Relaxed surfaces of Sc2GeTe (R-3m)

Miller indices refer to the conventional cell with roughly a = 4.0 Å, c = 20.1 Å. A slab's termination, or an adsorbate's site, needn't be the most stable one. Unless it was free, the lattice is the bulk crystal's, which may come from another functional.

A (10-14) slab (5 Ge, 10 Sc and 5 Te atoms), relaxed in r2SCAN:
20
Lattice="4.0133 0 0 0 8.1536 0 0 0 26.5938" pbc="T T F"
Te 2.007 2.091 7.399
Ge 2.007 6.155 7.534
Sc 0 4.344 7.644
Sc 0 8.019 7.771
Sc 2.007 6.306 10.299
Ge 0 0.005 10.442
Sc 2.007 1.848 10.519
Te 0 4.06 10.479
Sc 0 0.131 13.15
Ge 2.007 1.975 13.297
Te 2.007 6.052 13.297
Sc 0 3.819 13.444
Sc 2.007 2.103 16.075
Te 0 8.045 16.115
Ge 0 3.945 16.152
Sc 2.007 5.798 16.295
Sc 0 4.085 18.823
Sc 0 7.76 18.949
Ge 2.007 5.949 19.06
Te 2.007 1.86 19.195

A (10-17) slab (14 Ge, 28 Sc and 14 Te atoms), relaxed in r2SCAN:
56
Lattice="8.0266 0 0 -2.0066 10.5249 0 0 0 30.4076" pbc="T T F"
Te -0.004 6.074 7.307
Sc 1.84 4.141 8.301
Sc 6.186 4.139 8.306
Ge 4.01 2.472 8.483
Ge 0.003 2.284 8.628
Sc 2.057 0.686 9.176
Sc 5.97 0.693 9.175
Te 2.028 9.041 9.514
Te 5.996 9.069 9.526
Sc -0.012 6.958 10.173
Sc 4.025 7.066 10.485
Ge 2.022 5.195 10.762
Ge 6.004 5.187 10.769
Sc 4.011 3.386 11.121
Sc 0.002 3.35 11.195
Te 2.017 1.251 11.965
Te 6.01 1.253 11.956
Sc 1.995 9.648 12.567
Sc 6.032 9.651 12.557
Ge -0.001 7.83 12.902
Ge 4.014 7.855 12.999
Sc 1.996 6.036 13.349
Sc 6.03 6.037 13.367
Te 0.002 3.926 14.104
Te 4.011 3.927 14.095
Sc 6.013 1.808 14.842
Sc 2.014 1.838 14.906
Ge 0.004 0.005 15.2
Ge 2.003 10.52 15.207
Sc -0.007 8.687 15.502
Sc 4.02 8.717 15.566
Te 2.005 6.599 16.303
Te 6.022 6.598 16.313
Sc 4.003 4.487 17.041
Sc 0.01 4.489 17.058
Ge 6.019 2.67 17.409
Ge 2.007 2.695 17.506
Sc 0.011 0.877 17.841
Sc 4.002 0.873 17.85
Te -0.01 9.274 18.443
Te 4.023 9.272 18.452
Sc 2.005 7.175 19.213
Sc 6.023 7.139 19.287
Ge -0.016 5.329 19.646
Ge 4.029 5.338 19.638
Sc 6.009 3.459 19.922
Sc 2.019 3.567 20.234
Te -0.022 1.484 20.894
Te 4.038 1.455 20.882
Sc -0.051 9.839 21.232
Sc 4.063 9.832 21.232
Ge 2.003 8.24 21.78
Ge 6.023 8.053 21.925
Sc 0.167 6.383 22.107
Sc 3.847 6.386 22.101
Te 2.01 4.45 23.1
